Relaxed structures: P-4m2 InGaAs2(001) [zincblende (100)] on P3121 Te(10-10)

6 cells of InGaAs2(001) on 4 of Te(10-10), with [1-10] along [0001]; the film is strained by +2.0% and +1.9% in the plane and −2.0% along its normal. The learned potential PET-MAD placed the film on the substrate, for up to three pairs of terminations. DFT then relaxed up to 6 Å on each side of the interface, with the rest of the substrate held and the rest of the film rigid, and the same atoms of each slab alone.

The interface (48 As, 24 Ga, 24 In and 72 Te atoms), relaxed in r2SCAN+rVV10:
168
Lattice="0 5.9503 0 -17.8663 0 0 0 0 60.48" pbc="T T F"
Te -15.118 5.838 7.819
Te -10.651 5.838 7.819
Te -6.184 5.838 7.819
Te -1.718 5.838 7.819
Te -16.798 1.902 8.732
Te -12.331 1.902 8.732
Te -7.864 1.902 8.732
Te -3.398 1.902 8.732
Te -15.049 3.876 9.843
Te -10.583 3.876 9.843
Te -6.116 3.876 9.843
Te -1.65 3.876 9.843
Te -17.294 5.936 11.739
Te -12.827 5.936 11.739
Te -8.361 5.936 11.739
Te -3.894 5.936 11.739
Te -14.585 1.983 12.753
Te -10.118 1.983 12.753
Te -5.651 1.983 12.753
Te -1.185 1.983 12.753
Te -17.274 3.967 13.779
Te -12.807 3.967 13.779
Te -8.341 3.967 13.779
Te -3.874 3.967 13.779
Te -15.041 0 15.595
Te -10.574 0 15.595
Te -6.107 0 15.595
Te -1.641 0 15.595
Te -16.818 1.983 16.621
Te -12.351 1.983 16.621
Te -7.885 1.983 16.621
Te -3.418 1.983 16.621
Te -15.041 3.967 17.647
Te -10.574 3.967 17.647
Te -6.107 3.967 17.647
Te -1.641 3.967 17.647
Te -17.274 0 19.463
Te -12.807 0 19.463
Te -8.341 0 19.463
Te -3.874 0 19.463
Te -14.585 1.983 20.489
Te -10.118 1.983 20.489
Te -5.651 1.983 20.489
Te -1.185 1.983 20.489
Te -17.274 3.967 21.515
Te -12.807 3.967 21.515
Te -8.341 3.967 21.515
Te -3.874 3.967 21.515
Te -15.041 0 23.331
Te -10.574 0 23.331
Te -6.107 0 23.331
Te -1.641 0 23.331
Te -16.818 1.983 24.357
Te -12.351 1.983 24.357
Te -7.885 1.983 24.357
Te -3.418 1.983 24.357
Te -1.58 3.925 25.344
Te -6.115 3.986 25.314
Te -10.678 4.019 25.391
Te -15.096 4.015 25.461
Te -17.337 5.805 27.186
Te -12.954 0.185 27.3
Te -3.692 5.354 27.461
Te -9.448 5.819 28.198
Te -5.778 1.083 28.275
Te -1.658 1.326 28.313
Te -7.699 3.672 28.459
Te -11.697 4.141 28.963
Te -14.121 1.841 29.234
Te -17.296 3.832 29.213
In -6.429 5.358 30.505
Te -9.419 2.501 30.745
Te -4.16 3.131 30.7
In -0.765 5.821 30.762
In -12.95 5.891 31.029
As -17.12 1.591 32.008
As -14.585 4.189 32.081
As -5.454 1.382 32.273
As -8.335 4.427 32.26
As -2.462 4.424 32.296
As -11.325 1.472 32.408
Ga -15.848 5.873 33.449
Ga -0.818 2.801 33.497
Ga -3.872 0.012 33.638
Ga -6.916 2.918 33.63
Ga -13 3.008 33.57
Ga -9.919 5.868 33.662
As -14.364 1.384 34.892
As -8.372 1.397 34.926
As -2.376 1.462 34.922
As -17.328 4.402 34.872
As -11.384 4.354 34.932
As -5.387 4.418 34.901
In -15.824 2.903 36.475
In -9.869 2.903 36.475
In -3.913 2.903 36.475
In -12.846 5.878 36.475
In -6.891 5.878 36.475
In -0.936 5.878 36.475
As -17.313 1.415 38.045
As -11.358 1.415 38.045
As -5.402 1.415 38.045
As -14.335 4.39 38.045
As -8.38 4.39 38.045
As -2.424 4.39 38.045
Ga -12.846 2.903 39.381
Ga -6.891 2.903 39.381
Ga -0.936 2.903 39.381
Ga -15.824 5.878 39.381
Ga -9.869 5.878 39.381
Ga -3.913 5.878 39.381
As -14.335 1.415 40.717
As -8.38 1.415 40.717
As -2.424 1.415 40.717
As -17.313 4.39 40.717
As -11.358 4.39 40.717
As -5.402 4.39 40.717
In -15.824 2.903 42.287
In -9.869 2.903 42.287
In -3.913 2.903 42.287
In -12.846 5.878 42.287
In -6.891 5.878 42.287
In -0.936 5.878 42.287
As -17.313 1.415 43.857
As -11.358 1.415 43.857
As -5.402 1.415 43.857
As -14.335 4.39 43.857
As -8.38 4.39 43.857
As -2.424 4.39 43.857
Ga -12.846 2.903 45.193
Ga -6.891 2.903 45.193
Ga -0.936 2.903 45.193
Ga -15.824 5.878 45.193
Ga -9.869 5.878 45.193
Ga -3.913 5.878 45.193
As -14.335 1.415 46.529
As -8.38 1.415 46.529
As -2.424 1.415 46.529
As -17.313 4.39 46.529
As -11.358 4.39 46.529
As -5.402 4.39 46.529
In -15.824 2.903 48.099
In -9.869 2.903 48.099
In -3.913 2.903 48.099
In -12.846 5.878 48.099
In -6.891 5.878 48.099
In -0.936 5.878 48.099
As -17.308 1.426 49.662
As -11.352 1.426 49.662
As -5.397 1.426 49.662
As -14.346 4.384 49.663
As -8.39 4.384 49.663
As -2.435 4.384 49.663
Ga -12.846 2.906 51.033
Ga -6.891 2.906 51.033
Ga -0.935 2.906 51.033
Ga -15.825 5.884 51.032
Ga -9.869 5.884 51.032
Ga -3.914 5.884 51.032
As -14.075 1.16 52.456
As -8.119 1.16 52.456
As -2.164 1.16 52.456
As -17.58 4.662 52.458
As -11.624 4.662 52.458
As -5.669 4.662 52.458
In -15.826 2.913 52.674
In -9.871 2.913 52.674
In -3.915 2.913 52.674

The strained slab of P-4m2 InGaAs2(001) [zincblende (100)] alone (48 As, 24 Ga and 24 In atoms), relaxed in r2SCAN+rVV10:
96
Lattice="0 5.9503 0 -17.8663 0 0 0 0 34.56" pbc="T T F"
In -12.829 5.87 6.825
In -6.874 5.869 6.826
In -0.918 5.87 6.827
As -17.038 1.664 7.107
As -11.083 1.664 7.105
As -5.127 1.663 7.106
As -14.574 4.124 7.105
As -8.619 4.123 7.107
As -2.664 4.124 7.107
Ga -12.829 2.894 8.538
Ga -6.874 2.892 8.539
Ga -0.919 2.894 8.539
Ga -15.806 5.869 8.538
Ga -9.852 5.869 8.538
Ga -3.896 5.869 8.539
As -14.314 1.401 9.905
As -8.359 1.4 9.905
As -2.403 1.401 9.905
As -17.301 4.387 9.905
As -11.346 4.386 9.905
As -5.391 4.386 9.905
In -15.809 2.892 11.469
In -9.854 2.892 11.469
In -3.898 2.892 11.469
In -12.831 5.867 11.469
In -6.876 5.867 11.469
In -0.92 5.867 11.469
As -17.298 1.404 13.039
As -11.342 1.404 13.039
As -5.387 1.404 13.039
As -14.32 4.379 13.039
As -8.365 4.379 13.039
As -2.409 4.379 13.039
Ga -12.831 2.892 14.375
Ga -6.876 2.892 14.375
Ga -0.92 2.892 14.375
Ga -15.809 5.867 14.375
Ga -9.854 5.867 14.375
Ga -3.898 5.867 14.375
As -14.32 1.404 15.711
As -8.365 1.404 15.711
As -2.409 1.404 15.711
As -17.298 4.379 15.711
As -11.342 4.379 15.711
As -5.387 4.379 15.711
In -15.809 2.892 17.281
In -9.854 2.892 17.281
In -3.898 2.892 17.281
In -12.831 5.867 17.281
In -6.876 5.867 17.281
In -0.92 5.867 17.281
As -17.298 1.404 18.851
As -11.342 1.404 18.851
As -5.387 1.404 18.851
As -14.32 4.379 18.851
As -8.365 4.379 18.851
As -2.409 4.379 18.851
Ga -12.831 2.892 20.187
Ga -6.876 2.892 20.187
Ga -0.92 2.892 20.187
Ga -15.809 5.867 20.187
Ga -9.854 5.867 20.187
Ga -3.898 5.867 20.187
As -14.32 1.404 21.523
As -8.365 1.404 21.523
As -2.409 1.404 21.523
As -17.298 4.379 21.523
As -11.342 4.379 21.523
As -5.387 4.379 21.523
In -15.809 2.892 23.093
In -9.854 2.892 23.093
In -3.898 2.892 23.093
In -12.831 5.867 23.093
In -6.876 5.867 23.093
In -0.92 5.867 23.093
As -17.292 1.415 24.656
As -11.337 1.415 24.656
As -5.381 1.415 24.656
As -14.331 4.373 24.657
As -8.375 4.373 24.657
As -2.42 4.373 24.657
Ga -12.831 2.895 26.027
Ga -6.875 2.895 26.027
Ga -0.92 2.895 26.027
Ga -15.809 5.873 26.027
Ga -9.854 5.873 26.027
Ga -3.898 5.873 26.027
As -14.06 1.149 27.45
As -8.104 1.149 27.45
As -2.149 1.149 27.45
As -17.564 4.651 27.453
As -11.609 4.651 27.453
As -5.653 4.651 27.453
In -15.811 2.902 27.668
In -9.856 2.902 27.668
In -3.9 2.902 27.668

The interface (48 As, 24 Ga, 24 In and 72 Te atoms), relaxed in r2SCAN+rVV10:
168
Lattice="0 5.9503 0 -17.8663 0 0 0 0 60.48" pbc="T T F"
Te -15.118 5.838 7.784
Te -10.651 5.838 7.784
Te -6.184 5.838 7.784
Te -1.718 5.838 7.784
Te -16.798 1.902 8.697
Te -12.331 1.902 8.697
Te -7.864 1.902 8.697
Te -3.398 1.902 8.697
Te -15.049 3.876 9.809
Te -10.583 3.876 9.809
Te -6.116 3.876 9.809
Te -1.65 3.876 9.809
Te -17.294 5.936 11.705
Te -12.827 5.936 11.705
Te -8.361 5.936 11.705
Te -3.894 5.936 11.705
Te -14.585 1.983 12.718
Te -10.118 1.983 12.718
Te -5.651 1.983 12.718
Te -1.185 1.983 12.718
Te -17.274 3.967 13.744
Te -12.807 3.967 13.744
Te -8.341 3.967 13.744
Te -3.874 3.967 13.744
Te -15.041 0 15.56
Te -10.574 0 15.56
Te -6.107 0 15.56
Te -1.641 0 15.56
Te -16.818 1.983 16.586
Te -12.351 1.983 16.586
Te -7.885 1.983 16.586
Te -3.418 1.983 16.586
Te -15.041 3.967 17.612
Te -10.574 3.967 17.612
Te -6.107 3.967 17.612
Te -1.641 3.967 17.612
Te -17.274 0 19.428
Te -12.807 0 19.428
Te -8.341 0 19.428
Te -3.874 0 19.428
Te -14.585 1.983 20.454
Te -10.118 1.983 20.454
Te -5.651 1.983 20.454
Te -1.185 1.983 20.454
Te -17.274 3.967 21.481
Te -12.807 3.967 21.481
Te -8.341 3.967 21.481
Te -3.874 3.967 21.481
Te -15.041 0 23.296
Te -10.574 0 23.296
Te -6.107 0 23.296
Te -1.641 0 23.296
Te -16.818 1.983 24.323
Te -12.351 1.983 24.323
Te -7.885 1.983 24.323
Te -3.418 1.983 24.323
Te -10.6 3.989 25.308
Te -6.197 3.986 25.348
Te -1.677 3.983 25.294
Te -15.207 4.04 25.358
Te -14.212 1.156 27.477
Te -10.463 1.098 27.562
Te -4.302 5.311 27.948
Te -0.358 0.789 27.975
Te -6.191 1.368 28.083
Te -2.524 2.445 28.5
Te -16.196 2.715 28.8
Te -8.436 5.587 28.83
Te -10.703 3.136 29.476
Te -13.962 5.175 29.505
Te -5.689 3.721 30.31
Te -0.763 4.481 30.467
Ga -15.194 1.158 30.919
Ga -3.561 1.764 30.851
Ga -9.383 1.328 30.967
As -13.687 2.815 31.848
As -10.902 5.628 31.864
As -4.779 5.851 31.937
As -7.715 2.755 32.065
As -16.848 5.747 32.115
As -1.863 2.822 32.259
In -12.264 1.28 33.494
In -15.168 4.172 33.525
In -9.351 4.345 33.53
In -6.341 1.247 33.653
In -0.304 1.31 33.741
In -3.37 4.419 33.664
As -10.787 2.78 35.123
As -13.77 5.772 35.122
As -16.7 2.849 35.204
As -4.828 2.803 35.152
As -7.829 5.722 35.187
As -1.849 5.805 35.233
Ga -15.252 1.312 36.504
Ga -9.296 1.312 36.504
Ga -3.341 1.312 36.504
Ga -12.274 4.287 36.504
Ga -6.318 4.287 36.504
Ga -0.363 4.287 36.504
As -13.763 2.8 37.84
As -7.807 2.8 37.84
As -1.852 2.8 37.84
As -16.74 5.775 37.84
As -10.785 5.775 37.84
As -4.829 5.775 37.84
In -12.274 1.312 39.41
In -6.318 1.312 39.41
In -0.363 1.312 39.41
In -15.252 4.287 39.41
In -9.296 4.287 39.41
In -3.341 4.287 39.41
As -16.74 2.8 40.98
As -10.785 2.8 40.98
As -4.829 2.8 40.98
As -13.763 5.775 40.98
As -7.807 5.775 40.98
As -1.852 5.775 40.98
Ga -15.252 1.312 42.316
Ga -9.296 1.312 42.316
Ga -3.341 1.312 42.316
Ga -12.274 4.287 42.316
Ga -6.318 4.287 42.316
Ga -0.363 4.287 42.316
As -13.763 2.8 43.652
As -7.807 2.8 43.652
As -1.852 2.8 43.652
As -16.74 5.775 43.652
As -10.785 5.775 43.652
As -4.829 5.775 43.652
In -12.274 1.312 45.222
In -6.318 1.312 45.222
In -0.363 1.312 45.222
In -15.252 4.287 45.222
In -9.296 4.287 45.222
In -3.341 4.287 45.222
As -16.74 2.8 46.792
As -10.785 2.8 46.792
As -4.829 2.8 46.792
As -13.763 5.775 46.792
As -7.807 5.775 46.792
As -1.852 5.775 46.792
Ga -15.252 1.312 48.128
Ga -9.296 1.312 48.128
Ga -3.341 1.312 48.128
Ga -12.274 4.287 48.128
Ga -6.318 4.287 48.128
Ga -0.363 4.287 48.128
As -13.771 2.799 49.455
As -7.816 2.799 49.455
As -1.861 2.799 49.455
As -16.735 5.781 49.453
As -10.78 5.781 49.453
As -4.824 5.781 49.453
In -12.271 1.319 51.036
In -6.315 1.319 51.036
In -0.36 1.319 51.036
In -15.253 4.291 51.039
In -9.298 4.291 51.039
In -3.342 4.291 51.039
As -16.602 2.663 52.7
As -10.647 2.663 52.7
As -4.691 2.663 52.7
Ga -12.279 4.286 52.717
Ga -6.323 4.286 52.717
Ga -0.368 4.286 52.717
As -13.9 5.919 52.696
As -7.945 5.919 52.696
As -1.989 5.919 52.696

The strained slab of P-4m2 InGaAs2(001) [zincblende (100)] alone (48 As, 24 Ga and 24 In atoms), relaxed in r2SCAN+rVV10:
96
Lattice="0 5.9503 0 -17.8663 0 0 0 0 34.56" pbc="T T F"
Ga -15.251 1.331 6.857
Ga -9.294 1.332 6.857
Ga -3.339 1.331 6.856
As -13.628 2.953 6.883
As -7.672 2.954 6.883
As -1.717 2.953 6.883
As -16.873 5.659 6.883
As -10.917 5.661 6.883
As -4.962 5.66 6.883
In -12.274 1.331 8.557
In -6.318 1.331 8.557
In -0.363 1.33 8.557
In -15.252 4.305 8.558
In -9.296 4.306 8.558
In -3.341 4.306 8.558
As -16.744 2.82 10.139
As -10.788 2.821 10.139
As -4.833 2.821 10.139
As -13.758 5.788 10.139
As -7.802 5.789 10.139
As -1.847 5.788 10.139
Ga -15.251 1.329 11.469
Ga -9.295 1.329 11.469
Ga -3.34 1.329 11.469
Ga -12.273 4.304 11.469
Ga -6.318 4.304 11.469
Ga -0.362 4.304 11.469
As -13.762 2.817 12.805
As -7.806 2.817 12.805
As -1.851 2.817 12.805
As -16.74 5.792 12.805
As -10.784 5.792 12.805
As -4.829 5.792 12.805
In -12.273 1.329 14.375
In -6.318 1.329 14.375
In -0.362 1.329 14.375
In -15.251 4.304 14.375
In -9.295 4.304 14.375
In -3.34 4.304 14.375
As -16.74 2.817 15.945
As -10.784 2.817 15.945
As -4.829 2.817 15.945
As -13.762 5.792 15.945
As -7.806 5.792 15.945
As -1.851 5.792 15.945
Ga -15.251 1.329 17.281
Ga -9.295 1.329 17.281
Ga -3.34 1.329 17.281
Ga -12.273 4.304 17.281
Ga -6.318 4.304 17.281
Ga -0.362 4.304 17.281
As -13.762 2.817 18.617
As -7.806 2.817 18.617
As -1.851 2.817 18.617
As -16.74 5.792 18.617
As -10.784 5.792 18.617
As -4.829 5.792 18.617
In -12.273 1.329 20.187
In -6.318 1.329 20.187
In -0.362 1.329 20.187
In -15.251 4.304 20.187
In -9.295 4.304 20.187
In -3.34 4.304 20.187
As -16.74 2.817 21.757
As -10.784 2.817 21.757
As -4.829 2.817 21.757
As -13.762 5.792 21.757
As -7.806 5.792 21.757
As -1.851 5.792 21.757
Ga -15.251 1.329 23.093
Ga -9.295 1.329 23.093
Ga -3.34 1.329 23.093
Ga -12.273 4.304 23.093
Ga -6.318 4.304 23.093
Ga -0.362 4.304 23.093
As -13.771 2.816 24.419
As -7.815 2.816 24.419
As -1.86 2.816 24.419
As -16.734 5.798 24.418
As -10.779 5.798 24.418
As -4.823 5.798 24.418
In -12.27 1.336 26.001
In -6.314 1.336 26.001
In -0.359 1.336 26.001
In -15.252 4.308 26.004
In -9.297 4.308 26.004
In -3.341 4.308 26.004
As -16.601 2.68 27.665
As -10.646 2.68 27.665
As -4.69 2.68 27.665
Ga -12.278 4.303 27.682
Ga -6.323 4.303 27.682
Ga -0.367 4.303 27.682
As -13.899 5.935 27.661
As -7.944 5.935 27.661
As -1.988 5.935 27.661
